Relaxed surfaces of BiGaO4 (Cmmm)

Miller indices refer to the conventional cell with roughly a = 6.7 Å, b = 6.8 Å, c = 3.3 Å. A slab's termination, or an adsorbate's site, needn't be the most stable one. Unless it was free, the lattice is the bulk crystal's, which may come from another functional.

A (331) slab (8 Bi, 8 Ga and 32 O atoms), relaxed in r2SCAN:
48
Lattice="4.681 0 0 0.0935 10.7275 0 0 0 24.6118" pbc="T T F"
O 2.046 3.897 6.541
O 0.868 9.535 7.03
O 1.912 5.158 7.19
O 3.32 0.978 7.286
Bi 4.708 7.674 7.41
Ga 2.526 2.539 7.724
Bi 4.652 0.005 8.524
O 0.963 1.96 8.622
O 1.535 7.202 8.748
O 3.698 8.886 8.83
O 3.283 3.699 8.98
Ga 2.313 5.406 9.035
O 1.453 10.115 10.013
O 0.961 4.712 10.13
Ga 2.361 8.341 10.119
O 3.625 1.01 10.215
O 3.353 6.477 10.208
Bi 4.649 2.824 10.304
O 1.028 7.627 11.444
Ga 2.264 0.413 11.482
O 1.428 2.222 11.598
O 3.209 9.347 11.607
Bi 4.677 5.774 11.682
O 3.673 3.927 11.828
O 1.008 10.549 12.784
Bi 4.686 8.702 12.929
O 3.16 1.526 13.014
O 1.472 5.129 13.005
Ga 2.323 3.336 13.13
O 3.653 6.85 13.168
Bi 4.619 0.924 14.308
O 0.962 2.739 14.397
O 1.328 8 14.404
Ga 2.32 6.135 14.493
O 3.72 9.764 14.482
O 3.228 4.361 14.599
O 1.305 0.05 15.632
Ga 2.368 9.07 15.577
O 0.983 5.59 15.781
O 3.146 7.274 15.864
O 3.625 1.789 15.99
Bi 4.616 3.744 16.088
Ga 2.061 1.21 16.888
Bi 4.654 6.802 17.202
O 1.268 2.771 17.326
O 2.769 9.318 17.422
O 3.813 4.941 17.582
O 2.635 10.579 18.07
